Relaxed surfaces of FeSnB2O6 (R-3)

Miller indices refer to the conventional cell with roughly a = 4.8 Å, c = 15.1 Å. A slab's termination, or an adsorbate's site, needn't be the most stable one. Unless it was free, the lattice is the bulk crystal's, which may come from another functional.

A (01-12) slab with H2O added as an adsorbate (8 B, 4 Fe, 2 H, 25 O and 4 Sn atoms), relaxed in r2SCAN+U with the first 12 atoms held:
43
Lattice="-4.686 5.7521 0 -4.7751 -5.7521 0 0 0 21.4861" pbc="T T F"
O -5.954 -2.649 6.077
O -5.909 3.103 6.077
B -4.67 -2.689 6.475
B -4.625 3.063 6.475
O -3.832 -1.567 6.694
O -3.788 4.185 6.695
O -4.032 -3.874 6.867
O -3.988 1.878 6.867
Sn -2.434 -2.853 7.653
Fe -9.397 0.018 7.657
Fe -4.667 0.018 7.657
Sn -2.389 2.899 7.653
O -6.405 1.033 8.302
O -1.668 1.042 8.319
O -5.61 -1.877 8.594
O -5.575 3.896 8.584
B -7.019 0.482 9.417
B -2.279 0.476 9.431
O -3.451 -2.444 9.481
O -8.394 0.48 9.516
O -3.655 0.47 9.515
B -4.802 3.298 9.538
O -3.423 3.317 9.456
B -4.821 -2.433 9.565
O -6.25 -0.091 10.393
O -1.508 -0.073 10.419
O -5.421 2.692 10.614
O -5.45 -2.986 10.682
Sn -4.743 -4.841 11.319
Fe -7.18 -1.951 11.293
Sn -4.695 0.887 11.313
Fe -2.389 -1.994 11.469
O -7.853 1.898 12.139
O -3.121 1.977 12.136
O -8.035 -0.405 12.311
O -3.313 -0.324 12.314
B -7.202 0.726 12.522
B -2.486 0.795 12.527
O -5.91 0.71 12.905
O -1.191 0.76 12.931
O -5.951 3.832 13.31
H -0.941 -1.013 13.469
H -5.262 3.202 13.548

A (01-12) slab with H2O added as an adsorbate (8 B, 4 Fe, 2 H, 25 O and 4 Sn atoms), relaxed in r2SCAN+U with the first 12 atoms held:
43
Lattice="-4.686 5.7521 0 -4.7751 -5.7521 0 0 0 21.4861" pbc="T T F"
O -5.954 -2.649 6.077
O -5.909 3.103 6.077
B -4.67 -2.689 6.475
B -4.625 3.063 6.475
O -3.832 -1.567 6.694
O -3.788 4.185 6.695
O -4.032 -3.874 6.867
O -3.988 1.878 6.867
Sn -2.434 -2.853 7.653
Fe -9.397 0.018 7.657
Fe -4.667 0.018 7.657
Sn -2.389 2.899 7.653
O -6.454 0.992 8.203
O -1.677 0.997 8.335
O -5.561 3.825 8.62
O -5.574 -1.822 8.674
B -7.093 0.522 9.315
O -3.378 3.243 9.414
B -4.775 -2.581 9.549
O -3.419 -2.553 9.451
O -8.425 0.463 9.47
B -2.259 0.455 9.484
O -3.64 0.424 9.582
B -4.738 3.231 9.56
H -5.93 -0.885 9.73
O -6.263 -0.081 10.272
O -5.455 -3.256 10.516
O -1.508 -0.124 10.486
O -5.326 2.647 10.68
Sn -4.646 -4.975 11.348
Sn -4.635 0.831 11.415
Fe -2.382 -1.952 11.537
O -4.586 -1.227 11.922
Fe -6.624 -2.313 12.024
O -7.745 1.844 12.035
O -7.868 -0.47 12.36
O -3.108 1.666 12.387
B -7.117 0.717 12.561
H -4.282 -1.148 12.842
O -5.694 -4.322 12.947
B -2.128 0.745 12.85
O -2.287 -0.572 12.981
O -5.859 0.798 13.009

A (01-12) slab with H2O added as an adsorbate (8 B, 4 Fe, 2 H, 25 O and 4 Sn atoms), relaxed in r2SCAN+U with the first 12 atoms held:
43
Lattice="-4.686 5.7521 0 -4.7751 -5.7521 0 0 0 21.4861" pbc="T T F"
O -5.954 -2.649 6.077
O -5.909 3.103 6.077
B -4.67 -2.689 6.475
B -4.625 3.063 6.475
O -3.832 -1.567 6.694
O -3.788 4.185 6.695
O -4.032 -3.874 6.867
O -3.988 1.878 6.867
Sn -2.434 -2.853 7.653
Fe -9.397 0.018 7.657
Fe -4.667 0.018 7.657
Sn -2.389 2.899 7.653
O -6.41 1.033 8.304
O -1.665 1.045 8.33
O -5.61 -1.867 8.587
O -5.578 3.902 8.579
B -7.025 0.485 9.421
B -2.285 0.477 9.436
O -3.419 3.331 9.447
O -3.457 -2.439 9.487
O -8.401 0.489 9.52
O -3.659 0.472 9.517
B -4.799 3.297 9.528
B -4.83 -2.422 9.563
O -6.259 -0.091 10.4
O -1.518 -0.078 10.429
O -5.414 2.677 10.591
O -5.46 -2.971 10.679
Sn -4.761 -4.823 11.315
Fe -7.191 -1.925 11.291
Sn -4.696 0.893 11.319
Fe -2.399 -2.014 11.436
O -3.183 -3.821 12.12
O -3.143 2.033 12.149
O -8.06 -0.367 12.315
O -3.317 -0.269 12.345
B -7.216 0.758 12.514
B -2.504 0.854 12.546
O -5.931 0.741 12.903
O -1.201 0.825 12.938
O -5.887 3.917 13.185
H -0.961 -0.912 13.41
H -5.134 3.342 13.365

A (01-12) slab with H2O added as an adsorbate (8 B, 4 Fe, 2 H, 25 O and 4 Sn atoms), relaxed in r2SCAN+U with the first 12 atoms held:
43
Lattice="-4.686 5.7521 0 -4.7751 -5.7521 0 0 0 21.4861" pbc="T T F"
O -5.954 -2.649 6.077
O -5.909 3.103 6.077
B -4.67 -2.689 6.475
B -4.625 3.063 6.475
O -3.832 -1.567 6.694
O -3.788 4.185 6.695
O -4.032 -3.874 6.867
O -3.988 1.878 6.867
Sn -2.434 -2.853 7.653
Fe -9.397 0.018 7.657
Fe -4.667 0.018 7.657
Sn -2.389 2.899 7.653
O -6.404 1.035 8.309
O -1.665 1.044 8.318
O -5.613 -1.871 8.593
O -5.576 3.899 8.58
B -7.017 0.483 9.425
B -2.279 0.479 9.429
O -3.454 -2.44 9.477
O -8.391 0.478 9.522
O -3.654 0.475 9.513
B -4.802 3.303 9.536
O -3.423 3.321 9.456
B -4.825 -2.432 9.563
O -6.248 -0.086 10.406
O -1.509 -0.075 10.416
O -5.422 2.697 10.61
O -5.453 -2.987 10.678
Sn -4.745 -4.84 11.321
Fe -7.179 -1.952 11.299
Sn -4.689 0.897 11.311
Fe -2.394 -1.984 11.456
O -7.862 1.909 12.137
O -3.11 1.972 12.134
O -8.025 -0.393 12.324
O -3.32 -0.325 12.314
B -7.201 0.745 12.524
B -2.479 0.786 12.525
O -1.185 0.741 12.926
O -5.909 0.759 12.916
O -5.977 3.76 13.303
H -5.477 4.559 13.528
H -5.508 2.967 13.59

A (01-12) slab with NH3 added as an adsorbate (8 B, 4 Fe, 3 H, 1 N, 24 O and 4 Sn atoms), relaxed in r2SCAN+U with the first 12 atoms held:
44
Lattice="-4.686 5.7521 0 -4.7751 -5.7521 0 0 0 21.4861" pbc="T T F"
O -5.954 -2.649 6.077
O -5.909 3.103 6.077
B -4.67 -2.689 6.475
B -4.625 3.063 6.475
O -3.832 -1.567 6.694
O -3.788 4.185 6.695
O -4.032 -3.874 6.867
O -3.988 1.878 6.867
Sn -2.434 -2.853 7.653
Fe -9.397 0.018 7.657
Fe -4.667 0.018 7.657
Sn -2.389 2.899 7.653
O -1.673 1.045 8.322
O -6.377 1.054 8.312
O -5.622 -1.868 8.588
O -5.581 3.883 8.602
B -6.989 0.481 9.419
B -2.281 0.492 9.445
O -3.468 -2.438 9.463
O -8.368 0.473 9.487
O -3.654 0.475 9.547
O -3.425 3.31 9.464
B -4.844 -2.436 9.558
B -4.799 3.308 9.567
O -6.227 -0.093 10.394
O -1.492 -0.062 10.419
O -5.451 -3.001 10.669
O -5.407 2.752 10.685
Sn -4.678 -4.853 11.292
Fe -2.458 -1.984 11.319
Fe -7.178 -1.936 11.293
Sn -4.717 0.894 11.369
O -7.832 1.949 12.134
O -3.089 1.925 12.129
O -8.042 -0.408 12.277
O -3.252 -0.382 12.327
B -2.427 0.754 12.506
B -7.275 0.77 12.819
O -1.135 0.751 12.923
O -5.886 0.702 12.964
H -4.238 -4.913 14.301
N -7.905 0.862 14.377
H -7.614 1.717 14.837
H -7.592 0.067 14.923

A (01-12) slab with NH3 added as an adsorbate (8 B, 4 Fe, 3 H, 1 N, 24 O and 4 Sn atoms), relaxed in r2SCAN+U with the first 12 atoms held:
44
Lattice="-4.686 5.7521 0 -4.7751 -5.7521 0 0 0 21.4861" pbc="T T F"
O -5.954 -2.649 6.077
O -5.909 3.103 6.077
B -4.67 -2.689 6.475
B -4.625 3.063 6.475
O -3.832 -1.567 6.694
O -3.788 4.185 6.695
O -4.032 -3.874 6.867
O -3.988 1.878 6.867
Sn -2.434 -2.853 7.653
Fe -9.397 0.018 7.657
Fe -4.667 0.018 7.657
Sn -2.389 2.899 7.653
O -6.404 1.034 8.305
O -1.666 1.043 8.326
O -5.614 -1.864 8.591
O -5.576 3.902 8.581
B -7.02 0.49 9.422
B -2.276 0.474 9.437
O -3.45 -2.44 9.47
O -8.394 0.488 9.522
O -3.652 0.463 9.523
B -4.806 3.295 9.532
O -3.425 3.317 9.451
B -4.817 -2.422 9.557
O -6.256 -0.083 10.405
O -1.503 -0.069 10.429
O -5.425 2.68 10.6
O -5.445 -2.97 10.676
Sn -4.745 -4.814 11.322
Fe -7.178 -1.946 11.272
Sn -4.691 0.887 11.313
Fe -2.329 -1.956 11.527
O -7.836 1.899 12.15
O -3.145 2.008 12.128
O -8.054 -0.406 12.314
O -3.293 -0.291 12.342
B -7.206 0.711 12.519
B -2.475 0.848 12.528
O -5.915 0.677 12.916
O -1.186 0.851 12.924
H -4.936 4.202 13.349
N -5.83 3.72 13.37
H -5.669 2.753 13.646
H -1.686 -1.586 14.101

A (01-12) slab (8 B, 4 Fe, 24 O and 4 Sn atoms), relaxed in r2SCAN+U with the first 12 atoms held:
40
Lattice="-4.686 5.7521 0 -4.7751 -5.7521 0 0 0 21.4861" pbc="T T F"
O -5.954 -2.649 6.077
O -5.909 3.103 6.077
B -4.67 -2.689 6.475
B -4.625 3.063 6.475
O -3.832 -1.567 6.694
O -3.788 4.185 6.695
O -4.032 -3.874 6.867
O -3.988 1.878 6.867
Sn -2.434 -2.853 7.653
Fe -9.397 0.018 7.657
Fe -4.667 0.018 7.657
Sn -2.389 2.899 7.653
O -6.397 1.042 8.305
O -1.666 1.042 8.305
O -5.617 -1.88 8.595
O -5.573 3.873 8.595
B -7.005 0.481 9.421
B -2.274 0.48 9.421
O -3.462 -2.441 9.469
O -8.38 0.477 9.516
O -3.65 0.475 9.516
O -3.418 3.31 9.469
B -4.837 -2.445 9.565
B -4.793 3.307 9.565
O -6.225 -0.085 10.39
O -1.495 -0.086 10.39
O -5.445 -3.007 10.681
O -5.401 2.746 10.681
Sn -4.724 -4.864 11.334
Fe -7.174 -1.983 11.328
Fe -2.445 -1.984 11.328
Sn -4.68 0.889 11.333
O -7.81 1.909 12.118
O -3.081 1.909 12.119
O -8.01 -0.398 12.291
O -3.28 -0.398 12.29
B -7.173 0.723 12.511
B -2.443 0.723 12.511
O -5.889 0.683 12.909
O -1.159 0.685 12.91
